Relaxed structures from a DFT study of HCl adsorbed on amorphous Si3N4 with 4.3 F and 4.3 NH per nm²

They can include metastable forms and reference structures, such as a clean host or a free molecule. Learned potentials proposed many of the starting structures, and made any amorphous part.

A slab (ClF5H19N41Si31), relaxed in r2SCAN+rVV10 with the first 39 atoms held:
97
Lattice="10.7284 0 0 0.5929 10.8538 0 0 0 26" pbc="T T F"
H 2.188 4.547 5
H 5.754 2.33 5.18
H 10.494 4.261 5.169
H 3.997 7.335 5.398
H 6.981 8.052 5.417
H 3.483 2.948 5.589
H 6.258 10.457 5.727
H 5.228 4.859 5.786
Si 1.007 4.577 5.898
H 1.956 8.568 6.009
H 10.335 1.802 6.179
N 3.734 6.919 6.282
Si 5.192 1.868 6.478
N 3.711 2.662 6.536
N 8.811 6.255 6.483
H 2.967 10.382 6.474
N 5.474 0.144 6.553
H 8.732 0.884 6.606
H 11.187 8.916 6.608
N 0.959 6.191 6.706
Si 7.428 7.49 6.714
N 8.138 0.096 6.828
Si 4.791 5.75 6.882
Si 2.231 7.385 6.867
N 10.335 8.554 7.019
N 1.193 3.546 7.276
Si 10.277 6.88 7.401
N 3.258 10.443 7.433
Si 10.619 2.415 7.501
N 6.178 6.616 7.522
Si 6.697 0.455 7.707
N 6.376 2.136 7.84
Si 2.889 3.427 7.774
Si 9.291 9.658 7.783
Si 8.696 4.95 7.914
N 7.897 8.588 7.904
N 9.094 3.269 7.985
N 3.942 4.813 8.137
N 2.371 7.853 8.543
Si 2.267 0.798 8.619
N 0.543 1.139 8.562
Si 3.485 9.262 8.636
Si 7.495 3.034 8.819
N 9.793 5.96 8.792
N 7.269 4.741 8.881
N 3.087 2.267 9
N 4.979 8.636 9.027
Si 6.638 8.918 9.038
Si 6.42 6.2 9.212
N 7.104 10.532 9.349
N 9.644 10.507 9.313
Si 3.93 5.09 9.827
N 3.422 10.561 9.813
Si 10.519 0.262 9.892
Si 1.967 7.058 10.101
N 7.05 7.582 10.076
N 5.008 6.29 10.239
N 2.302 5.331 10.276
N 7.786 2.46 10.423
Si 10.017 5.744 10.458
Si 8.424 10.317 10.521
Si 3.66 2.454 10.63
N 4.651 3.799 10.641
Si 4.695 7.942 10.64
N 0.954 9.686 10.629
N 11.109 7.042 10.737
N 10.498 4.106 10.828
N 3.025 7.991 11.144
N 4.747 1.266 11.217
Si 9.419 2.746 11.235
N 10.474 1.358 11.258
Si 1.431 4.24 11.343
Si 4.374 10.708 11.273
Si 10.637 8.549 11.403
N 8.968 8.844 11.357
Si 6.468 1.734 11.49
N 8.711 6.02 11.536
Si 7.922 7.507 11.511
N 2.208 2.707 11.561
H 4.999 4.083 11.55
N 5.258 9.272 11.619
Si 2.139 9.362 11.843
N 7.333 0.339 11.884
Si 1.268 1.405 12.213
H 8.639 5.406 12.336
N 2.916 10.842 12.315
H 5.624 9.158 12.555
F 6.32 2.758 12.696
F 8.975 3.043 12.732
H 7.677 0.078 12.805
F 1.405 4.943 12.775
F 7.032 7.564 12.832
N 0.86 8.749 12.882
H 1.016 7.963 13.504
F 0.805 1.801 13.667
H 10.636 9.729 13.86
Cl 9.72 10.369 14.631

A slab (ClF5H19N41Si31), relaxed in r2SCAN+rVV10 with the first 39 atoms held:
97
Lattice="10.7284 0 0 0.5929 10.8538 0 0 0 26" pbc="T T F"
H 2.188 4.547 5
H 5.754 2.33 5.18
H 10.494 4.261 5.169
H 3.997 7.335 5.398
H 6.981 8.052 5.417
H 3.483 2.948 5.589
H 6.258 10.457 5.727
H 5.228 4.859 5.786
Si 1.007 4.577 5.898
H 1.956 8.568 6.009
H 10.335 1.802 6.179
N 3.734 6.919 6.282
Si 5.192 1.868 6.478
N 3.711 2.662 6.536
N 8.811 6.255 6.483
H 2.967 10.382 6.474
N 5.474 0.144 6.553
H 8.732 0.884 6.606
H 11.187 8.916 6.608
N 0.959 6.191 6.706
Si 7.428 7.49 6.714
N 8.138 0.096 6.828
Si 4.791 5.75 6.882
Si 2.231 7.385 6.867
N 10.335 8.554 7.019
N 1.193 3.546 7.276
Si 10.277 6.88 7.401
N 3.258 10.443 7.433
Si 10.619 2.415 7.501
N 6.178 6.616 7.522
Si 6.697 0.455 7.707
N 6.376 2.136 7.84
Si 2.889 3.427 7.774
Si 9.291 9.658 7.783
Si 8.696 4.95 7.914
N 7.897 8.588 7.904
N 9.094 3.269 7.985
N 3.942 4.813 8.137
N 2.371 7.853 8.543
Si 2.268 0.799 8.617
N 0.543 1.137 8.559
Si 3.483 9.262 8.636
Si 7.495 3.035 8.815
N 9.794 5.96 8.793
N 7.268 4.741 8.879
N 3.082 2.272 9.005
N 4.98 8.638 9.026
Si 6.639 8.919 9.038
Si 6.42 6.2 9.211
N 7.105 10.533 9.349
N 9.643 10.506 9.313
Si 3.924 5.096 9.827
N 3.429 10.566 9.808
Si 10.525 0.247 9.887
Si 1.957 7.071 10.11
N 7.054 7.581 10.072
N 5.009 6.291 10.238
N 2.296 5.339 10.282
N 7.787 2.463 10.42
Si 10.017 5.753 10.461
Si 8.425 10.315 10.521
Si 3.657 2.458 10.634
N 4.643 3.805 10.646
Si 4.692 7.943 10.637
N 0.965 9.674 10.614
N 11.1 7.052 10.749
N 10.495 4.109 10.83
N 3.03 7.997 11.144
N 4.749 1.272 11.217
N 10.477 1.353 11.249
Si 9.422 2.744 11.223
Si 1.427 4.246 11.346
Si 4.38 10.709 11.264
Si 10.641 8.566 11.443
N 8.962 8.85 11.372
Si 6.467 1.743 11.485
N 8.703 6.019 11.534
Si 7.921 7.51 11.509
N 2.205 2.709 11.573
H 4.989 4.093 11.554
N 5.269 9.274 11.612
N 7.346 0.357 11.88
Si 2.134 9.362 11.858
Si 1.271 1.391 12.193
H 8.636 5.408 12.337
N 2.93 10.846 12.309
H 5.595 9.149 12.561
F 6.324 2.766 12.694
F 8.99 3.015 12.735
H 7.598 0.055 12.812
F 1.397 4.933 12.786
F 7.031 7.561 12.835
N 0.863 8.801 12.877
H 0.946 8.15 13.644
F 0.767 1.748 13.662
H 9.745 0.946 14.423
Cl 8.794 0.3 15.004
